Relaxed structures: Cu6V2S4TeSe3

Biaxial strain was applied to Cu6V2S4TeSe3 in the (001) plane. Positive strain is tensile. Indices refer to the conventional cell of the ordered crystal (Cm). The atoms and the rest of the lattice relaxed, so that the only stress is the imposed one.

Cu6V2S4TeSe3 (Cm), relaxed in PBEsol (GPAW):
{"group": "Cm", "cell": {"a": 13.167, "b": 7.898, "c": 7.565, "beta": 124.03}, "sites": [["Cu", "2a", 0.4958, 0, 0.495], ["Cu", "2a", 0.4978, 0.5, 0.0028], ["Cu", "4b", 0.2358, 0.2471, 0.4875], ["Cu", "4b", 0.2382, 0.2484, 0.9881], ["S", "4b", 0.1239, 0.2724, 0.6276], ["S", "4b", 0.1249, 0.2273, 0.1277], ["Se", "2a", 0.3628, 0.5, 0.1178], ["Se", "2a", 0.3637, 0, 0.6185], ["Se", "2a", 0.3672, 0, 0.1119], ["Te", "2a", 0.3782, 0.5, 0.6006], ["V", "2a", 0.2422, 0.5, 0.7437], ["V", "2a", 0.2431, 0, 0.2442]]}

Cu6V2S4TeSe3 (Cm), -0.5% biaxial strain in the (001) plane, relaxed in r2SCAN (VASP):
{"group": "Cm", "cell": {"a": 13.243, "b": 7.934, "c": 7.657, "beta": 123.82}, "sites": [["Cu", "2a", 0.4964, 0, 0.495], ["Cu", "2a", 0.4985, 0.5, 0.0033], ["Cu", "4b", 0.2348, 0.2473, 0.4863], ["Cu", "4b", 0.2371, 0.248, 0.987], ["S", "4b", 0.1256, 0.2739, 0.6297], ["S", "4b", 0.1263, 0.2259, 0.1301], ["Se", "2a", 0.3612, 0.5, 0.1118], ["Se", "2a", 0.362, 0, 0.6126], ["Se", "2a", 0.3668, 0, 0.1148], ["Te", "2a", 0.3782, 0.5, 0.6039], ["V", "2a", 0.2424, 0.5, 0.7441], ["V", "2a", 0.2432, 0, 0.2447]]}

Cu6V2S4TeSe3 (Cm), -0.5% biaxial strain in the (001) plane, relaxed in PBEsol (GPAW):
{"group": "Cm", "cell": {"a": 13.101, "b": 7.858, "c": 7.573, "beta": 123.76}, "sites": [["Cu", "2a", 0.4959, 0, 0.4944], ["Cu", "2a", 0.4978, 0.5, 0.002], ["Cu", "4b", 0.2354, 0.2477, 0.4868], ["Cu", "4b", 0.2379, 0.2478, 0.9876], ["S", "4b", 0.1238, 0.2713, 0.6285], ["S", "4b", 0.1248, 0.2285, 0.1285], ["Se", "2a", 0.3624, 0.5, 0.1169], ["Se", "2a", 0.3632, 0, 0.6174], ["Se", "2a", 0.3684, 0, 0.1128], ["Te", "2a", 0.3795, 0.5, 0.6016], ["V", "2a", 0.2424, 0.5, 0.7442], ["V", "2a", 0.2432, 0, 0.2446]]}

Cu6V2S4TeSe3 (Cm), +0.5% biaxial strain in the (001) plane, relaxed in r2SCAN (VASP):
{"group": "Cm", "cell": {"a": 13.376, "b": 8.014, "c": 7.644, "beta": 124.33}, "sites": [["Cu", "2a", 0.4963, 0, 0.4965], ["Cu", "2a", 0.4985, 0.5, 0.0046], ["Cu", "4b", 0.2355, 0.2462, 0.4876], ["Cu", "4b", 0.2378, 0.2489, 0.9881], ["S", "4b", 0.1258, 0.276, 0.6281], ["S", "4b", 0.1267, 0.2237, 0.1286], ["Se", "2a", 0.362, 0.5, 0.1134], ["Se", "2a", 0.3628, 0, 0.6147], ["Se", "2a", 0.3646, 0, 0.1134], ["Te", "2a", 0.3756, 0.5, 0.6019], ["V", "2a", 0.242, 0.5, 0.7431], ["V", "2a", 0.243, 0, 0.244]]}

Cu6V2S4TeSe3 (Cm), +0.5% biaxial strain in the (001) plane, relaxed in PBEsol (GPAW):
{"group": "Cm", "cell": {"a": 13.233, "b": 7.937, "c": 7.558, "beta": 124.28}, "sites": [["Cu", "2a", 0.4957, 0, 0.4956], ["Cu", "2a", 0.4978, 0.5, 0.0036], ["Cu", "4b", 0.2362, 0.2465, 0.4882], ["Cu", "4b", 0.2385, 0.2489, 0.9887], ["S", "4b", 0.1241, 0.2735, 0.6267], ["S", "4b", 0.1251, 0.2262, 0.127], ["Se", "2a", 0.3632, 0.5, 0.1187], ["Se", "2a", 0.3642, 0, 0.6195], ["Se", "2a", 0.366, 0, 0.1109], ["Te", "2a", 0.3769, 0.5, 0.5997], ["V", "2a", 0.242, 0.5, 0.7432], ["V", "2a", 0.243, 0, 0.2438]]}

Cu6V2S4TeSe3 (Cm), +1% biaxial strain in the (001) plane, relaxed in r2SCAN (VASP):
{"group": "Cm", "cell": {"a": 13.443, "b": 8.054, "c": 7.637, "beta": 124.58}, "sites": [["Cu", "2a", 0.4962, 0, 0.4969], ["Cu", "2a", 0.4985, 0.5, 0.0053], ["Cu", "4b", 0.2359, 0.2457, 0.4883], ["Cu", "4b", 0.2382, 0.2494, 0.9887], ["S", "4b", 0.1259, 0.277, 0.6273], ["S", "4b", 0.1268, 0.2226, 0.1279], ["Se", "2a", 0.3625, 0.5, 0.1144], ["Se", "2a", 0.3632, 0, 0.6157], ["Se", "2a", 0.3635, 0, 0.1124], ["Te", "2a", 0.3743, 0.5, 0.6009], ["V", "2a", 0.2418, 0.5, 0.7427], ["V", "2a", 0.2429, 0, 0.2436]]}

Cu6V2S4TeSe3 (Cm), +1% biaxial strain in the (001) plane, relaxed in PBEsol (GPAW):
{"group": "Cm", "cell": {"a": 13.299, "b": 7.977, "c": 7.55, "beta": 124.54}, "sites": [["Cu", "2a", 0.4956, 0, 0.4962], ["Cu", "2a", 0.4977, 0.5, 0.0044], ["Cu", "4b", 0.2366, 0.2459, 0.4889], ["Cu", "4b", 0.2388, 0.2494, 0.9892], ["S", "4b", 0.1242, 0.2746, 0.6258], ["S", "4b", 0.1253, 0.2251, 0.1262], ["Se", "2a", 0.3637, 0.5, 0.1198], ["Se", "2a", 0.3646, 0, 0.6207], ["Se", "2a", 0.3648, 0, 0.11], ["Te", "2a", 0.3756, 0.5, 0.5987], ["V", "2a", 0.2418, 0.5, 0.7427], ["V", "2a", 0.2428, 0, 0.2435]]}

Cu6V2S4TeSe3 (Cm), +1% biaxial strain in the (001) plane, other dimensions held, relaxed in r2SCAN (VASP):
{"group": "Cm", "cell": {"a": 13.443, "b": 8.054, "c": 7.675, "beta": 124.33}, "sites": [["Cu", "2a", 0.4964, 0, 0.4966], ["Cu", "2a", 0.4986, 0.5, 0.0048], ["Cu", "4b", 0.2356, 0.2462, 0.4876], ["Cu", "4b", 0.2378, 0.249, 0.9882], ["S", "4b", 0.1263, 0.277, 0.6286], ["S", "4b", 0.1272, 0.2226, 0.1291], ["Se", "2a", 0.3616, 0.5, 0.1119], ["Se", "2a", 0.3623, 0, 0.613], ["Se", "2a", 0.3639, 0, 0.1138], ["Te", "2a", 0.3748, 0.5, 0.6023], ["V", "2a", 0.242, 0.5, 0.7431], ["V", "2a", 0.2429, 0, 0.2438]]}

Cu6V2S4TeSe3 (Cm), +1% biaxial strain in the (001) plane, other dimensions held, relaxed in PBEsol (GPAW):
{"group": "Cm", "cell": {"a": 13.299, "b": 7.977, "c": 7.589, "beta": 124.29}, "sites": [["Cu", "2a", 0.4959, 0, 0.4959], ["Cu", "2a", 0.4979, 0.5, 0.0037], ["Cu", "4b", 0.2362, 0.2464, 0.4882], ["Cu", "4b", 0.2384, 0.249, 0.9887], ["S", "4b", 0.1247, 0.2746, 0.6272], ["S", "4b", 0.1257, 0.2251, 0.1275], ["Se", "2a", 0.3628, 0.5, 0.1171], ["Se", "2a", 0.3636, 0, 0.6178], ["Se", "2a", 0.3653, 0, 0.1116], ["Te", "2a", 0.3761, 0.5, 0.6001], ["V", "2a", 0.242, 0.5, 0.7432], ["V", "2a", 0.2429, 0, 0.2438]]}
